Relaxed point defects in YMoO3 (Pnma)

Each is one defect in a periodic cell, named by the atoms that it adds and removes. Nearby atoms may have rearranged, and its site needn't be the most stable one. Unless it was free, the lattice is the bulk crystal's, which may come from another functional.

One Mo vacancy (Mo15O48Y16), relaxed in r2SCAN+U:
79
Lattice="0 0 -10.8633 5.8018 7.8515 5.4317 0 -15.7029 0" pbc="T T T"
O 0.382 -2.041 -10.254
O 0.322 -9.845 -10.129
Y 0.357 -13.838 -8.34
Mo 2.84 -7.824 -8.169
Y 0.405 -5.89 -8.245
Mo 2.897 -3.893 -8.129
O 2.555 -5.857 -7.384
O 2.519 1.973 -7.446
O 0.951 -8.181 -7.271
O 1.179 -0.408 -7.204
O 1.176 -11.129 -7.095
O 1.113 -3.259 -7.126
O 4.145 -3.228 -6.478
O 4.038 4.454 -6.464
O 3.824 -8.298 -6.42
O 3.934 -0.452 -6.439
Y 2.548 -9.828 -5.498
Y 2.46 -1.99 -5.53
Mo 5.763 -3.893 -5.45
Mo 0.012 0.009 -5.42
Mo 5.765 -0.001 -5.449
Y 3.303 2.03 -5.36
Y 3.452 -6.216 -5.308
O 0.37 -9.789 -4.758
O 0.359 -1.927 -4.608
O 1.843 -4.454 -4.495
O 1.865 0.492 -4.458
O 1.793 -12.266 -4.449
O 1.732 -7.367 -4.366
O 4.598 0.593 -3.779
O 4.714 -4.437 -3.719
O 4.695 3.416 -3.731
O 4.669 -7.393 -3.594
O 3.295 -1.918 -3.48
O 3.275 -9.798 -3.394
Y 0.416 -5.827 -2.875
Y 5.477 6.063 -2.861
Y 0.373 -13.724 -2.768
Mo 2.913 0.038 -2.777
Mo 2.892 -3.896 -2.74
Mo 2.915 3.945 -2.713
Mo 2.879 -7.842 -2.641
Y 5.396 -1.973 -2.566
O 2.54 1.969 -2.053
O 2.508 -5.85 -1.957
O 1.278 -0.438 -1.863
O 1.071 -3.38 -1.782
O 1.086 -11.281 -1.731
O 1.108 -8.443 -1.651
O 4.005 -0.382 -1.123
O 3.992 -3.278 -1.012
O 3.997 -8.314 -0.92
O 3.89 4.358 -0.884
O 5.431 -5.876 -0.767
O 5.422 2.006 -0.723
Y 2.509 -9.767 -0.092
Y 2.395 -1.731 -0.124
Mo 0.044 -3.971 -0.026
Mo 5.787 -3.907 -0.026
Mo 5.786 0.04 -0.007
Y 3.272 2.084 0.035
Mo 5.791 3.976 0.012
Y 3.294 -5.893 0.116
O 1.77 -7.365 0.926
O 1.646 -12.299 1.008
O 2.067 0.469 1.044
O 1.758 -4.546 1.092
O 4.602 3.279 1.634
O 4.662 -4.471 1.688
O 4.738 -7.374 1.773
O 4.769 0.375 1.863
O 3.263 -9.798 1.998
O 3.252 -1.924 1.97
Mo 2.892 -11.761 2.698
Mo 2.943 0.03 2.714
Y 5.431 -1.938 2.759
Y 5.378 6.1 3.034
O 5.415 1.926 4.633
O 5.46 -5.667 4.707

One O vacancy (Mo16O47Y16), relaxed in r2SCAN+U:
79
Lattice="0 0 -10.8633 5.8018 7.8515 5.4317 0 -15.7029 0" pbc="T T T"
O 0.362 -9.796 -10.114
O 0.379 -1.945 -10.12
Y 0.386 -13.79 -8.291
Y 0.384 -5.862 -8.254
Mo 2.746 -11.712 -8.039
O 2.517 -5.87 -7.415
O 2.516 1.966 -7.409
O 1.106 -0.519 -7.163
O 1.115 -8.426 -7.147
O 1.117 -3.402 -7.138
O 4.045 -8.361 -6.477
O 4.004 -3.396 -6.437
O 4.01 -0.522 -6.441
O 3.974 4.475 -6.385
Mo 0.101 -11.743 -5.554
Y 2.5 -1.947 -5.561
Y 2.564 -9.703 -5.462
Mo 5.789 -3.913 -5.425
Mo 5.787 0.021 -5.43
Mo 5.792 3.947 -5.426
Y 3.296 -5.876 -5.33
Y 3.268 1.994 -5.326
O 0.404 -9.812 -4.717
O 0.366 -1.95 -4.689
O 1.827 -7.37 -4.474
O 1.773 -12.313 -4.386
O 1.773 -4.467 -4.423
O 1.783 0.541 -4.435
O 4.663 -7.333 -3.752
O 4.683 -4.448 -3.714
O 4.677 0.562 -3.714
O 4.714 3.457 -3.677
O 3.272 -1.95 -3.48
O 3.278 -9.809 -3.386
Y 0.38 -13.699 -2.855
Y 0.367 -5.844 -2.811
Mo 2.894 -7.83 -2.701
Mo 2.898 -3.92 -2.727
Mo 2.888 0.014 -2.713
Mo 2.899 3.921 -2.685
Y 5.367 -1.949 -2.61
Y 5.417 5.877 -2.603
O 2.516 -5.872 -1.971
O 2.506 1.964 -1.941
O 1.109 -11.242 -1.702
O 1.103 -8.369 -1.712
O 1.092 -3.426 -1.729
O 1.118 -0.57 -1.72
O 4.07 -3.373 -1.056
O 4.003 -8.357 -0.987
O 4.024 -0.544 -1.021
O 3.983 4.438 -0.952
O 5.444 -5.874 -0.763
O 5.414 1.972 -0.736
Y 2.493 -9.793 -0.108
Y 2.515 -1.978 -0.127
Mo 5.799 -7.836 -0.004
Mo 0.014 0.009 -0.025
Mo 5.8 0.002 -0.012
Mo 5.79 3.934 0.019
Y 3.32 -5.858 0.117
Y 3.29 2.02 0.155
O 1.767 -7.275 1.004
O 1.819 -4.386 0.955
O 1.796 0.537 0.989
O 1.742 -12.295 1.06
O 4.666 -7.281 1.689
O 4.706 -4.409 1.671
O 4.694 0.554 1.704
O 4.665 3.447 1.754
O 3.23 -9.802 1.988
O 3.289 -1.945 1.958
Mo 2.888 -7.835 2.703
Mo 2.91 -3.909 2.698
Mo 2.908 0.011 2.707
Y 5.42 -1.969 2.803
Y 5.375 5.852 2.823
O 5.425 -5.873 4.678
O 5.402 1.986 4.7
